Relaxed structures from a DFT study of these cases:
- Ti in place of one Mo atom 1.1 Å below the Si-terminated tetragonal MoSi2(112) surface
- Ti in place of one Mo atom 3.1 Å below the Si-terminated tetragonal MoSi2(112) surface
- Ti in place of one Mo atom 5.0 Å below the Si-terminated tetragonal MoSi2(112) surface

They can include metastable forms, forms that only their symmetry keeps from distorting, and reference structures, such as a clean host or a free molecule. Many lattices were held, and may come from another functional. Learned potentials proposed many of the starting structures, and made any amorphous part.

A slab (19 Mo, 48 Si and 1 Ti atoms), relaxed in rev-vdW-DF2 with the first 20 atoms held:
68
Lattice="9.0932 0 0 -4.5466 9.0856 0 0 0 24" pbc="T T F"
Si 2.273 3.452 5.5
Si 6.82 3.452 5.5
Si -2.273 7.995 5.5
Si 2.273 7.995 5.5
Si 0 2.289 6.172
Si 4.546 2.289 6.172
Si 0 6.832 6.172
Si 4.546 6.832 6.172
Mo 2.273 1.168 6.82
Mo 6.82 1.168 6.82
Mo -2.273 5.711 6.82
Mo 2.273 5.711 6.82
Si 0 0.047 7.468
Si 4.546 0.047 7.468
Si 0 4.59 7.468
Si 4.546 4.59 7.468
Si 2.273 3.426 8.141
Si 6.82 3.426 8.141
Si -2.273 7.969 8.141
Si 2.273 7.969 8.141
Mo 0 2.294 8.789
Mo 4.546 2.293 8.79
Mo -0.001 6.836 8.788
Mo 4.548 6.836 8.788
Si 2.273 1.159 9.403
Si 6.819 1.162 9.404
Si -2.273 5.705 9.412
Si 2.273 5.705 9.401
Si -0.001 0.006 10.098
Si 4.547 0.006 10.097
Si -0.002 4.552 10.1
Si 4.549 4.552 10.099
Mo 2.272 3.422 10.741
Mo 6.818 3.424 10.742
Mo -2.275 7.964 10.749
Mo 2.271 7.963 10.736
Si -0.005 2.299 11.432
Si 4.549 2.301 11.434
Si -0.002 6.843 11.438
Si 4.55 6.843 11.435
Si 2.271 1.129 12.073
Si 6.816 1.15 12.081
Si -2.272 5.68 12.107
Si 2.272 5.685 12.069
Mo -0.007 0.019 12.705
Mo 4.544 0.019 12.706
Mo 0.006 4.553 12.711
Mo 4.541 4.562 12.71
Si 2.277 3.396 13.287
Si 6.815 3.427 13.322
Si -2.266 7.92 13.338
Si 2.283 7.934 13.285
Si -0.007 2.287 14.188
Si 4.533 2.287 14.204
Si -0.034 6.808 14.217
Si 4.54 6.813 14.224
Mo 2.265 1.104 14.621
Mo 6.811 1.103 14.625
Mo 2.273 5.652 14.617
Ti -2.276 5.632 14.763
Si 4.483 0.026 15.307
Si 9.02 0.046 15.304
Si 4.504 4.541 15.325
Si 0.011 4.555 15.328
Si 2.218 3.326 15.736
Si 2.029 7.864 15.728
Si 6.767 3.293 15.765
Si -2.553 7.901 15.803

A slab (19 Mo, 48 Si and 1 Ti atoms), relaxed in rev-vdW-DF2 with the first 20 atoms held:
68
Lattice="9.0932 0 0 -4.5466 9.0856 0 0 0 24" pbc="T T F"
Si 2.273 3.452 5.5
Si 6.82 3.452 5.5
Si -2.273 7.995 5.5
Si 2.273 7.995 5.5
Si 0 2.289 6.172
Si 4.546 2.289 6.172
Si 0 6.832 6.172
Si 4.546 6.832 6.172
Mo 2.273 1.168 6.82
Mo 6.82 1.168 6.82
Mo -2.273 5.711 6.82
Mo 2.273 5.711 6.82
Si 0 0.047 7.468
Si 4.546 0.047 7.468
Si 0 4.59 7.468
Si 4.546 4.59 7.468
Si 2.273 3.426 8.141
Si 6.82 3.426 8.141
Si -2.273 7.969 8.141
Si 2.273 7.969 8.141
Mo 0 2.294 8.79
Mo 4.546 2.294 8.789
Mo 0 6.836 8.789
Mo 4.548 6.836 8.789
Si 2.273 1.159 9.403
Si 6.82 1.162 9.403
Si -2.273 5.706 9.412
Si 2.273 5.705 9.401
Si 0.001 0.005 10.098
Si 4.549 0.006 10.097
Si -0.001 4.552 10.101
Si 4.55 4.552 10.099
Mo 2.271 3.422 10.742
Mo 6.822 3.423 10.742
Mo -2.272 7.964 10.748
Mo 2.274 7.963 10.737
Si -0.003 2.301 11.435
Si 4.55 2.3 11.429
Si -0.005 6.843 11.437
Si 4.547 6.841 11.437
Si 2.275 1.128 12.074
Si 6.824 1.149 12.078
Si -2.274 5.68 12.107
Si 2.275 5.685 12.07
Mo 0.002 0.016 12.707
Mo 4.553 0.021 12.704
Mo 0.003 4.561 12.717
Mo 4.539 4.553 12.704
Si 2.282 3.396 13.285
Si 6.824 3.427 13.32
Si -2.28 7.92 13.336
Si 2.261 7.936 13.285
Si 0.004 2.286 14.197
Si 4.544 2.286 14.192
Si 0.003 6.818 14.229
Si 4.576 6.807 14.221
Mo 2.286 1.103 14.622
Mo 6.829 1.105 14.623
Mo 2.272 5.653 14.615
Ti -2.271 5.633 14.764
Si 0.055 0.028 15.31
Si 4.619 0.034 15.299
Si 0.014 4.551 15.341
Si 4.509 4.555 15.316
Si 2.18 3.324 15.728
Si 2.499 7.866 15.729
Si 6.784 3.293 15.763
Si -2.023 7.904 15.804

A slab (19 Mo, 48 Si and 1 Ti atoms), relaxed in rev-vdW-DF2 with the first 20 atoms held:
68
Lattice="9.0932 0 0 -4.5466 9.0856 0 0 0 24" pbc="T T F"
Si 2.273 3.452 5.5
Si 6.82 3.452 5.5
Si -2.273 7.995 5.5
Si 2.273 7.995 5.5
Si 0 2.289 6.172
Si 4.546 2.289 6.172
Si 0 6.832 6.172
Si 4.546 6.832 6.172
Mo 2.273 1.168 6.82
Mo 6.82 1.168 6.82
Mo -2.273 5.711 6.82
Mo 2.273 5.711 6.82
Si 0 0.047 7.468
Si 4.546 0.047 7.468
Si 0 4.59 7.468
Si 4.546 4.59 7.468
Si 2.273 3.426 8.141
Si 6.82 3.426 8.141
Si -2.273 7.969 8.141
Si 2.273 7.969 8.141
Mo -0.001 2.294 8.79
Mo 4.546 2.291 8.792
Mo 0.001 6.838 8.802
Mo 4.546 6.834 8.787
Si 2.272 1.16 9.401
Si 6.82 1.16 9.402
Si -2.277 5.702 9.4
Si 2.276 5.702 9.402
Si 0.002 0.001 10.116
Si 4.547 0.012 10.104
Si -0.001 4.539 10.102
Si 4.544 4.552 10.097
Mo 2.275 3.422 10.741
Mo 6.81 3.421 10.744
Mo -2.28 7.964 10.746
Mo 2.279 7.967 10.751
Si -0.002 2.287 11.444
Si 4.545 2.297 11.435
Si 0.002 6.842 11.438
Si 4.549 6.838 11.423
Si 2.267 1.143 12.081
Si 6.825 1.144 12.086
Si -2.28 5.674 12.073
Si 2.266 5.676 12.075
Mo 4.543 0.009 12.727
Mo 4.539 4.549 12.703
Mo -0.007 4.564 12.704
Ti 0.001 0.025 12.791
Si 2.273 3.4 13.315
Si 6.81 3.402 13.316
Si -2.225 7.94 13.291
Si 2.269 7.948 13.31
Si 4.496 6.818 14.132
Si -0.024 2.319 14.248
Si 4.522 2.3 14.2
Si -0.031 6.819 14.185
Mo 2.271 1.122 14.633
Mo 6.801 1.113 14.646
Mo -2.28 5.643 14.629
Mo 2.254 5.637 14.637
Si 4.464 0.056 15.347
Si -0.06 4.564 15.304
Si 4.485 4.576 15.303
Si 8.985 0.101 15.429
Si -2.705 7.86 15.707
Si 2.059 3.322 15.809
Si 6.584 3.336 15.804
Si 1.965 7.85 15.765

A slab (19 Mo, 48 Si and 1 Ti atoms), relaxed in rev-vdW-DF2 with the first 20 atoms held:
68
Lattice="9.0932 0 0 -4.5466 9.0856 0 0 0 24" pbc="T T F"
Si 2.273 3.452 5.5
Si 6.82 3.452 5.5
Si -2.273 7.995 5.5
Si 2.273 7.995 5.5
Si 0 2.289 6.172
Si 4.546 2.289 6.172
Si 0 6.832 6.172
Si 4.546 6.832 6.172
Mo 2.273 1.168 6.82
Mo 6.82 1.168 6.82
Mo -2.273 5.711 6.82
Mo 2.273 5.711 6.82
Si 0 0.047 7.468
Si 4.546 0.047 7.468
Si 0 4.59 7.468
Si 4.546 4.59 7.468
Si 2.273 3.426 8.141
Si 6.82 3.426 8.141
Si -2.273 7.969 8.141
Si 2.273 7.969 8.141
Mo 0.004 2.296 8.789
Mo 4.544 2.296 8.787
Mo -0.003 6.83 8.792
Mo 4.55 6.83 8.793
Si 6.82 1.149 9.411
Si 2.274 1.156 9.407
Si -2.273 5.704 9.414
Si 2.274 5.7 9.394
Si -0.002 0.005 10.101
Si 4.552 0.005 10.1
Si -0.001 4.549 10.102
Si 4.549 4.548 10.101
Mo 2.273 3.416 10.742
Mo 6.819 3.424 10.747
Mo -2.273 7.962 10.745
Ti 2.274 7.961 10.747
Si 0.003 2.298 11.431
Si 4.545 2.299 11.431
Si 0.007 6.841 11.434
Si 4.544 6.842 11.434
Si 2.275 1.136 12.072
Si 6.821 1.139 12.092
Si -2.272 5.682 12.078
Si 2.275 5.693 12.084
Mo 0.001 0.016 12.72
Mo 4.544 0.017 12.718
Mo 4.551 4.55 12.724
Mo -0.005 4.551 12.722
Si 2.275 3.399 13.3
Si 6.823 3.394 13.308
Si -2.268 7.933 13.302
Si 2.281 7.943 13.313
Si -0.015 2.288 14.206
Si 4.536 2.288 14.2
Si -0.02 6.818 14.216
Si 4.536 6.821 14.217
Mo 2.272 1.1 14.633
Mo 6.818 1.109 14.65
Mo -2.274 5.644 14.642
Mo 2.273 5.631 14.651
Si 4.499 0.017 15.323
Si 9.048 0.014 15.327
Si -0.04 4.545 15.327
Si 4.507 4.546 15.327
Si 2.113 3.312 15.787
Si 6.651 3.324 15.798
Si -2.472 7.859 15.785
Si 2.068 7.855 15.769
